Relaxed structures: amorphous Co69B26C5

A learned potential made each cell by melting and quenching, and DFT then relaxed it at 0 K.

A cell of the glass, with its volume free (B26C5Co68), relaxed in r2SCAN:
99
Lattice="9.638 0 0 0 9.638 0 0 0 9.638" pbc="T T T"
Co 8.626 7.616 0.003
Co 2.32 8.883 0.039
B 6.143 1.733 0.117
Co 5.985 5.657 0.245
B 1.471 1.071 0.37
C 1.576 5.034 0.421
Co 3.683 6.688 0.396
B 4.307 8.725 0.377
Co 3.828 1.355 0.47
Co 2.037 3.08 0.482
Co 7.94 2.563 0.627
Co 4.342 4.073 0.586
Co 9.581 4.39 1.09
Co 1.109 6.782 1.123
B 7.324 4.37 1.244
Co 0.059 9.309 1.161
Co 5.773 0.151 1.334
B 7.397 8.53 1.363
Co 8.021 6.236 1.75
Co 0.223 2.015 1.8
Co 5.915 2.716 1.923
B 3.656 2.87 1.876
B 4.38 5.684 1.924
Co 5.519 7.422 2.048
Co 2.508 4.88 2.098
Co 7.817 0.836 2.231
Co 2.118 0.358 2.264
B 4.111 9.145 2.263
Co 2.944 7.554 2.463
Co 6.106 5.111 2.738
Co 4.37 1.332 3.002
Co 2.162 2.564 3.037
Co 8.164 3.507 2.971
B 0.645 3.737 3.022
Co 0.427 5.748 3.199
Co 0.822 8.229 3.185
Co 8 8.134 3.304
Co 4.296 3.733 3.651
Co 5.754 9.059 3.8
Co 9.437 0.615 3.925
Co 4.05 6.067 3.871
B 6.063 6.818 3.935
B 6.312 3.535 3.97
C 1.764 0.998 4.124
Co 6.858 1.589 4.145
Co 7.861 5.706 4.225
Co 3.184 9.301 4.307
B 9.323 7.04 4.441
B 9.37 4.275 4.496
Co 2.154 4.514 4.53
Co 2.062 7.057 4.751
B 4.878 0.935 4.893
B 7.752 9.469 4.886
Co 0.601 2.576 4.989
Co 3.133 2.107 5.111
Co 7.734 3.423 5.426
Co 5.755 5.097 5.353
Co 4.605 7.699 5.478
Co 6.976 7.659 5.464
B 3.894 3.996 5.667
Co 0.391 5.67 5.777
Co 9.361 8.394 5.788
Co 5.397 2.669 5.852
Co 1.486 0.443 6.001
B 2.828 8.391 6.123
Co 6.384 0.447 6.2
Co 8.685 1.146 6.429
Co 3.474 5.784 6.425
Co 3.995 0.396 6.623
Co 7.985 5.802 6.705
Co 2.12 3.542 6.845
C 0.858 2.081 6.915
B 6.775 4.219 6.981
Co 9.264 3.617 7.1
C 1.698 5.377 7.111
B 5.626 8.485 7.098
Co 1.586 7.297 7.205
Co 5.831 6.471 7.414
Co 7.617 8.449 7.552
B 4.602 2.053 7.733
B 9.271 7.344 7.653
B 2.385 9.143 7.657
Co 4.943 4.123 7.808
Co 6.856 2.39 7.889
Co 3.965 7.923 8.005
Co 0.287 9.356 8.145
Co 2.254 1.434 8.161
C 4.303 5.984 8.352
Co 5.441 0.354 8.511
Co 0.379 5.617 8.543
B 7.488 6.524 8.524
B 3.381 3.047 8.587
Co 2.729 4.959 8.63
Co 9.571 1.999 8.811
Co 7.892 4.564 8.847
B 0.87 7.641 9.025
Co 7.775 0.343 9.358
Co 6.165 7.929 9.425
B 6.215 3.551 9.567

A cell of the glass, with its volume free (B26C5Co70), relaxed in r2SCAN:
101
Lattice="9.7361 0 0 0 9.7361 0 0 0 9.7361" pbc="T T T"
Co 7.093 6.272 0.115
C 4.487 1.718 0.194
Co 0.849 3.019 0.194
Co 8.875 7.699 0.308
Co 8.471 0.475 0.489
Co 4.841 5.791 0.597
B 0.684 1.15 0.775
Co 2.632 4.626 0.826
Co 9.233 5.03 0.931
Co 6.757 3.944 0.968
Co 6.672 8.675 1.038
Co 6.307 1.454 1.073
B 2.989 6.566 1.177
Co 4.057 0.49 1.625
Co 8.497 2.539 1.669
Co 4.515 3.205 1.686
B 2.085 0.73 1.838
C 1.02 4.076 1.78
B 0.36 7.672 1.881
Co 2.306 8.415 1.917
Co 4.646 7.797 2.087
B 8.358 8.399 2.166
Co 0.187 9.593 2.244
B 7.877 4.772 2.397
Co 1.384 6.026 2.353
Co 6.187 5.804 2.551
B 5.681 9.53 2.569
Co 3.883 5.566 2.738
Co 0.837 2.096 2.759
Co 7.613 0.435 2.938
Co 8.757 6.522 2.89
Co 2.399 3.875 3.096
Co 9.55 4.154 3.263
Co 5.501 1.74 3.387
B 2.947 7.224 3.448
Co 3.147 1.795 3.512
Co 6.84 7.852 3.462
B 1.62 0.297 3.597
Co 7.087 3.464 3.657
B 8.787 2.211 3.789
Co 1.065 7.94 3.912
Co 3.442 9.138 3.92
Co 4.574 4.002 4.255
Co 9.559 0.395 4.598
Co 4.651 7.028 4.628
Co 5.654 9.445 4.595
Co 2.329 5.696 4.689
Co 7.257 5.773 4.716
B 7.674 9.262 4.847
Co 7.406 1.492 5.096
Co 1.373 3.21 5.086
B 4.315 1.128 5.192
C 6.362 4.204 5.225
B 3.318 2.575 5.345
Co 9.516 5.248 5.303
Co 8.753 7.617 5.286
Co 2.127 0.794 5.556
B 0.789 6.877 5.61
Co 2.48 7.895 5.903
Co 5.555 2.693 6.009
Co 6.548 7.715 6.036
B 3.896 9.389 6.082
B 3.523 6.192 6.33
Co 9.432 1.986 6.392
C 0.129 3.812 6.407
Co 5.435 5.452 6.372
Co 7.768 3.79 6.507
Co 3.387 4.104 6.546
B 0.594 9.625 6.479
Co 8.33 9.607 6.75
Co 5.83 0.27 6.853
Co 1.594 5.724 7.01
B 7.419 1.775 7.099
Co 3.801 1.574 7.239
Co 7.798 6.111 7.325
Co 4.51 7.861 7.352
Co 1.696 2.693 7.508
C 4.85 3.525 7.553
Co 0.244 7.806 7.556
Co 2.406 9.429 7.737
B 2.355 7.392 7.951
B 5.873 6.506 8.12
Co 9.703 4.359 8.159
Co 6.933 8.267 8.349
Co 0.339 0.931 8.373
Co 3.634 5.739 8.375
B 7.28 0.584 8.508
Co 5.828 2.146 8.494
Co 6.01 4.555 8.547
B 1.994 4.418 8.635
B 8.744 9.113 8.628
Co 8.122 2.573 8.931
B 9.086 6.133 8.851
Co 3.717 3.265 9.027
B 7.967 4.65 9.005
Co 4.968 9.705 9.073
Co 1.334 6.382 9.437
B 5.386 7.637 9.507
Co 2.601 1.174 9.565
Co 3.39 8.007 9.597
Co 1.095 8.913 9.706

A cell of the glass, with its volume free (B26C5Co68), relaxed in r2SCAN:
99
Lattice="9.6376 0 0 0 9.6376 0 0 0 9.6376" pbc="T T T"
Co 5.231 3.8 0.061
Co 2.817 4.139 0.145
Co 4.037 8.63 0.109
Co 3.065 1.405 0.323
Co 7.507 7.247 0.268
Co 6.413 9.376 0.377
B 8.59 5.628 0.834
Co 1.156 2.802 0.986
Co 0.368 7.121 0.975
B 5.565 7.383 0.98
Co 8.527 3.553 1.078
Co 6.584 5.32 1.266
B 3.752 3.004 1.411
B 1.959 5.655 1.422
Co 5.337 1.727 1.473
C 6.621 3.325 1.523
Co 4.095 5.848 1.533
C 3.174 9.622 1.589
Co 8.493 9.272 1.706
B 9.26 1.576 1.877
Co 2.486 7.737 1.856
Co 1.333 0.376 1.98
B 6.802 8.181 2.037
B 6.571 0.315 2.42
Co 0.342 4.898 2.361
Co 4.813 8.973 2.386
Co 7.52 2.026 2.623
Co 8.346 6.916 2.598
Co 5.176 3.908 2.698
Co 2.614 4.076 2.657
B 0.443 8.392 2.742
Co 3.245 1.596 2.852
C 4.048 7.363 2.887
Co 5.823 6.764 3.135
Co 0.77 2.579 3.231
Co 7.605 4.592 3.332
Co 0.988 6.783 3.744
Co 9.284 0.548 3.759
Co 5.387 1.301 3.914
Co 3.39 6.007 3.906
Co 2.885 8.787 3.901
B 1.7 0.857 4.141
Co 7.183 8.859 4.106
B 9.135 8.147 4.283
B 9.347 5.115 4.354
B 7.356 1.365 4.464
B 2.307 2.537 4.507
Co 3.987 3.549 4.714
Co 7.843 6.542 4.737
Co 8.789 2.99 4.835
Co 1.577 4.4 4.89
Co 5.68 5.372 4.935
Co 6.434 3.166 4.965
Co 4.941 8.929 5.121
B 2.286 7.115 5.284
B 6.055 7.321 5.293
Co 1.043 8.92 5.351
Co 3.46 1.21 5.568
B 3.657 5.2 5.644
Co 8.443 0.709 5.921
Co 0.934 1.742 5.858
Co 0.4 6.193 6.002
B 3.109 8.65 5.972
Co 7.919 4.807 6.136
B 4.894 2.613 6.206
Co 6.026 1.037 6.3
Co 4.209 6.912 6.314
Co 8.579 8.09 6.302
B 6.752 8.735 6.281
B 2.335 3.072 6.355
Co 7.634 2.761 7.101
Co 0.283 3.967 7.119
Co 5.292 4.492 7.085
Co 6.717 6.58 7.105
Co 1.884 7.566 7.229
Co 2.623 4.925 7.268
B 9.279 1.769 7.572
Co 0.413 9.49 7.602
Co 2.943 0.217 7.698
B 5.821 2.643 7.833
Co 3.72 2.765 7.821
C 1.072 5.813 7.834
Co 5.442 8.612 7.751
Co 7.573 0.405 8.048
B 3.633 7.768 8.044
B 7.515 8.098 8.121
Co 1.502 2.201 8.262
Co 9.293 6.987 8.286
C 4.032 4.737 8.508
Co 7.714 4.802 8.635
Co 5.038 1.026 8.701
B 9.068 3.09 8.796
Co 5.051 6.345 8.895
Co 2.517 6.506 9.286
B 8.796 8.79 9.324
Co 7.054 2.244 9.447
Co 0.542 4.894 9.429
Co 1.576 8.883 9.479
Co 9.339 1.145 9.599

A cell of the glass, with its volume free (B26C5Co70), relaxed in r2SCAN:
101
Lattice="9.747 0 0 0 9.747 0 0 0 9.747" pbc="T T T"
Co 8.117 5.056 0.044
Co 5.75 4.707 0.065
Co 0.886 7.937 0.078
B 4.728 3.063 0.228
B 8.338 1.128 0.412
Co 6.113 8.81 0.414
Co 2.888 9.435 0.409
Co 0.867 5.214 0.701
C 6.827 6.408 0.734
Co 7.016 2.67 0.751
Co 3.362 4.68 0.793
Co 4.798 1.242 1.156
Co 4.944 6.747 1.159
Co 8.807 9.048 1.315
B 2.563 1.272 1.478
Co 1.477 2.971 1.474
Co 2.617 7.163 1.6
Co 8.773 6.492 1.958
Co 6.986 0.558 2.062
Co 8.909 4.084 2.065
Co 1.231 9.532 2.063
Co 4.994 3.447 2.161
Co 6.702 5.225 2.345
Co 4.594 8.91 2.328
Co 9.194 1.659 2.388
B 1.1 5.931 2.422
Co 6.8 7.703 2.525
B 3.936 5.664 2.603
B 1.474 1.536 2.894
B 5.415 0.959 3.14
Co 2.848 4.047 3.133
Co 0.492 7.72 3.105
Co 3.448 1.568 3.226
Co 7.016 2.85 3.238
Co 8.491 9.318 3.671
B 8.831 3.48 3.944
Co 2.408 6.225 3.913
Co 2.646 8.717 3.877
C 4.162 3.131 4.044
Co 4.595 7.218 4.019
Co 0.08 5.329 4.066
B 6.99 1.085 4.173
Co 0.955 2.914 4.156
Co 5.032 4.784 4.197
B 6.399 6.364 4.151
B 4.275 0.053 4.278
Co 0.75 0.386 4.442
Co 6.171 9.074 4.393
C 1.745 4.581 4.613
Co 8.168 7.151 4.637
Co 7.467 4.73 4.742
Co 5.156 1.811 4.909
Co 8.611 1.803 4.983
Co 0.615 7.82 5.381
B 2.722 7.345 5.521
Co 2.748 1.205 5.559
Co 3.135 3.699 5.68
B 5.899 5.591 5.83
B 2.136 9.077 5.819
B 0.725 1.913 5.906
Co 9.462 3.878 5.983
B 9.331 5.952 5.981
Co 4.176 8.718 6
Co 6.234 7.495 6.11
Co 8.225 9.22 6.078
B 7.622 3.233 6.212
Co 1.599 5.677 6.178
Co 5.625 3.685 6.386
B 4.893 0.838 6.646
Co 6.852 1.41 6.637
Co 4.125 6.217 6.743
B 3.861 2.259 7.033
Co 7.633 5.607 7.042
Co 0.777 0.154 7.09
Co 2.146 7.908 7.445
Co 9.042 1.973 7.468
Co 1.746 2.557 7.535
C 2.055 4.438 7.493
Co 9.466 7.331 7.484
B 7.535 7.875 7.645
Co 3.255 0.364 7.809
B 5.605 5.073 7.77
Co 5.953 9.223 7.78
Co 3.826 3.992 8.147
Co 0.179 4.7 8.057
Co 7.272 3.512 8.213
Co 5.271 1.855 8.477
Co 8.363 9.586 8.548
Co 6.081 6.804 8.596
B 7.29 1.501 8.732
Co 2.296 5.941 8.671
C 1.678 9.251 8.701
Co 4.032 7.897 8.841
B 4.3 5.862 8.946
B 9.676 6.312 9.176
B 4.65 0.11 9.275
B 1.827 3.84 9.253
Co 3.012 2.139 9.513
Co 0.674 0.857 9.646
Co 8.14 7.453 9.573
Co 9.392 3.007 9.68
